Relaxed structures from a DFT study of NH adsorbed on Si-terminated tetragonal MoSi2(112)

They can include metastable forms and reference structures, such as a clean host or a free molecule. Learned potentials proposed many of the starting structures, and made any amorphous part.

A slab (HMo24NSi60), relaxed in rev-vdW-DF2 with the first 48 atoms held:
86
Lattice="12.8556 0 0 -3.222 9.6417 0 0 0 22.5" pbc="T T F"
Si 3.178 3.18 6
Si 9.606 3.18 6
Si -0.039 6.394 6
Si 6.389 6.394 6
Si 3.172 9.608 6
Si 9.6 9.608 6
Si 5.609 2.397 6.673
Si 12.036 2.397 6.673
Si 2.392 5.611 6.673
Si 8.82 5.611 6.673
Si -0.825 8.825 6.673
Si 5.603 8.825 6.673
Mo 1.581 1.583 7.321
Mo 8.009 1.583 7.321
Mo 4.793 4.797 7.321
Mo 11.22 4.797 7.321
Mo 1.576 8.011 7.321
Mo 8.004 8.011 7.321
Si 3.982 0.769 7.968
Si 10.41 0.769 7.968
Si 0.765 3.983 7.968
Si 7.193 3.983 7.968
Si 3.977 7.197 7.968
Si 10.404 7.197 7.968
Si 3.196 3.199 8.641
Si 9.624 3.199 8.641
Si -0.02 6.413 8.641
Si 6.407 6.413 8.641
Si 3.191 9.627 8.641
Si 9.619 9.627 8.641
Mo 5.597 2.385 9.289
Mo 12.024 2.385 9.289
Mo 2.38 5.599 9.289
Mo 8.808 5.599 9.289
Mo -0.836 8.813 9.289
Mo 5.591 8.813 9.289
Si 1.57 1.571 9.937
Si 7.997 1.571 9.937
Si 4.781 4.785 9.937
Si 11.209 4.785 9.937
Si 1.564 7.999 9.937
Si 7.992 7.999 9.937
Si 4 0.787 10.609
Si 10.428 0.787 10.609
Si 0.784 4.001 10.609
Si 7.212 4.001 10.609
Si 3.995 7.215 10.609
Si 10.423 7.215 10.609
Mo 3.184 3.191 11.271
Mo 9.615 3.188 11.259
Mo -0.025 6.412 11.278
Mo 6.403 6.406 11.267
Mo 3.179 9.616 11.261
Mo 9.617 9.62 11.29
Si 8.834 5.606 11.849
Si 5.61 2.401 11.851
Si 12.035 2.41 11.866
Si 2.397 5.611 11.853
Si -0.833 8.832 11.894
Si 5.614 8.819 11.857
Si 1.609 8.012 12.639
Si 1.593 1.623 12.724
Si 7.991 1.583 12.727
Si 4.799 4.801 12.726
Si 11.21 4.816 12.682
Si 8.002 8.014 12.727
Mo 4.015 0.804 13.174
Mo 10.431 0.804 13.167
Mo 7.235 4.013 13.168
Mo 0.792 4.051 13.16
Mo -2.403 7.206 13.17
Mo 4.017 7.242 13.177
Si 9.598 3.216 13.849
Si 12.76 0.235 13.857
Si 3.194 3.203 13.87
Si -0.024 6.397 13.886
Si 6.38 6.439 13.862
Si 3.142 9.625 13.858
Si 5.644 2.46 14.338
Si 2.457 5.642 14.336
Si 8.739 5.74 14.34
Si 11.932 2.637 14.387
Si -0.545 8.714 14.412
Si 5.518 9.012 14.354
N -2.333 8.742 14.835
H -2.674 8.426 15.746

A slab (HMo24NSi60), relaxed in rev-vdW-DF2 with the first 48 atoms held:
86
Lattice="12.8556 0 0 -3.222 9.6417 0 0 0 22.5" pbc="T T F"
Si 3.178 3.18 6
Si 9.606 3.18 6
Si -0.039 6.394 6
Si 6.389 6.394 6
Si 3.172 9.608 6
Si 9.6 9.608 6
Si 5.609 2.397 6.673
Si 12.036 2.397 6.673
Si 2.392 5.611 6.673
Si 8.82 5.611 6.673
Si -0.825 8.825 6.673
Si 5.603 8.825 6.673
Mo 1.581 1.583 7.321
Mo 8.009 1.583 7.321
Mo 4.793 4.797 7.321
Mo 11.22 4.797 7.321
Mo 1.576 8.011 7.321
Mo 8.004 8.011 7.321
Si 3.982 0.769 7.968
Si 10.41 0.769 7.968
Si 0.765 3.983 7.968
Si 7.193 3.983 7.968
Si 3.977 7.197 7.968
Si 10.404 7.197 7.968
Si 3.196 3.199 8.641
Si 9.624 3.199 8.641
Si -0.02 6.413 8.641
Si 6.407 6.413 8.641
Si 3.191 9.627 8.641
Si 9.619 9.627 8.641
Mo 5.597 2.385 9.289
Mo 12.024 2.385 9.289
Mo 2.38 5.599 9.289
Mo 8.808 5.599 9.289
Mo -0.836 8.813 9.289
Mo 5.591 8.813 9.289
Si 1.57 1.571 9.937
Si 7.997 1.571 9.937
Si 4.781 4.785 9.937
Si 11.209 4.785 9.937
Si 1.564 7.999 9.937
Si 7.992 7.999 9.937
Si 4 0.787 10.609
Si 10.428 0.787 10.609
Si 0.784 4.001 10.609
Si 7.212 4.001 10.609
Si 3.995 7.215 10.609
Si 10.423 7.215 10.609
Mo 3.186 3.184 11.258
Mo 9.611 3.184 11.267
Mo -0.037 6.398 11.264
Mo 6.414 6.41 11.309
Mo 3.182 9.62 11.276
Mo 9.617 9.617 11.257
Si 12.039 2.405 11.841
Si 2.375 5.614 11.85
Si -0.825 8.831 11.849
Si 5.606 2.398 11.853
Si 8.805 5.616 11.86
Si 5.606 8.812 11.868
Si 8.067 8.04 12.576
Si 1.595 1.56 12.738
Si 8.012 1.573 12.698
Si 4.775 4.753 12.653
Si 11.233 4.766 12.719
Si 1.579 7.989 12.737
Mo 4.011 7.226 13.15
Mo 4.022 0.807 13.175
Mo 10.444 0.805 13.162
Mo 0.804 4.018 13.174
Mo 7.233 4.034 13.195
Mo -2.408 7.232 13.17
Si 3.222 3.135 13.868
Si 9.649 3.095 13.872
Si 0.003 6.348 13.863
Si 9.607 9.537 13.863
Si 3.213 9.56 13.877
Si 6.21 6.206 14.028
Si -0.572 2.258 14.299
Si 5.873 2.266 14.329
Si 9.154 5.411 14.3
Si 2.663 5.481 14.323
Si -0.584 8.708 14.322
Si 5.805 8.755 14.373
N 6.536 7.418 15.279
H 7.453 7.525 15.735
